Relaxed point defects in YSi (Cmcm)

Each is one defect in a periodic cell, named by the atoms that it adds and removes. Nearby atoms may have rearranged, and its site needn't be the most stable one. Unless it was free, the lattice is the bulk crystal's, which may come from another functional.

One interstitial Be atom (BeSi32Y32, net moment 0.7 μB), relaxed in r2SCAN with the lattice free:
65
Lattice="8.6362 0 7.6742 0 -10.5566 -7.6742 17.2725 -21.1131 -15.3484" pbc="T T T"
Si 19.433 -30.794 -20.182
Y 15.097 -27.881 -20.152
Si 17.265 -27.192 -18.23
Si 23.709 -30.904 -16.354
Y 19.433 -27.882 -16.318
Si 17.278 -25.595 -16.319
Y 12.945 -22.613 -16.32
Y 17.275 -22.594 -16.316
Y 25.669 -30.231 -14.399
Si 21.586 -27.19 -14.399
Y 19.433 -24.896 -14.399
Si 15.083 -21.949 -14.399
Si 21.588 -25.595 -12.479
Y 17.275 -22.594 -12.482
Y 21.591 -22.594 -12.482
Si 10.797 -20.334 -12.478
Y 6.496 -17.324 -12.478
Y 10.797 -17.326 -12.48
Si 15.073 -20.348 -12.444
Y 23.751 -24.923 -10.562
Y 17.277 -19.642 -10.577
Si 8.629 -16.636 -10.568
Si 12.965 -16.636 -10.568
Si 19.433 -21.952 -10.549
Y 12.953 -19.642 -10.547
Si 15.157 -20.348 -8.68
Y 10.797 -17.277 -8.683
Si 19.433 -20.334 -8.645
Y 15.133 -17.324 -8.646
Si 8.629 -15.064 -8.633
Si 12.965 -15.064 -8.633
Y 8.649 -12.056 -8.646
Y 4.318 -12.037 -8.642
Y 17.273 -19.649 -6.725
Y 21.593 -19.649 -6.725
Si 12.954 -16.695 -6.725
Si 17.28 -16.634 -6.725
Y 10.797 -14.382 -6.725
Y 15.127 -14.359 -6.725
Si 6.51 -11.392 -6.725
Si 10.797 -11.349 -6.725
Si 12.965 -15.064 -4.816
Si 17.278 -15.038 -4.805
Y 8.649 -12.056 -4.803
Y 12.945 -12.056 -4.803
Si 6.521 -9.791 -4.77
Y 2.161 -6.72 -4.766
Y 15.115 -14.367 -2.888
Y 19.433 -14.363 -2.886
Si 10.797 -11.395 -2.901
Si 15.115 -11.391 -2.888
Y 4.317 -9.086 -2.903
Y 8.64 -9.086 -2.873
Si 4.329 -6.079 -2.881
Y 6.461 -6.768 -0.972
Si 4.316 -4.481 -0.97
Si 10.797 -9.681 -0.942
Y 13.197 -9.118 0.949
Be 10.797 -8.45 0.949
Si 8.639 -6.138 0.949
Y 6.467 -3.803 0.949
Si 2.161 -0.719 0.949
Si 8.629 -4.508 2.858
Y 10.797 -3.807 4.785
Si 6.479 -0.834 4.787
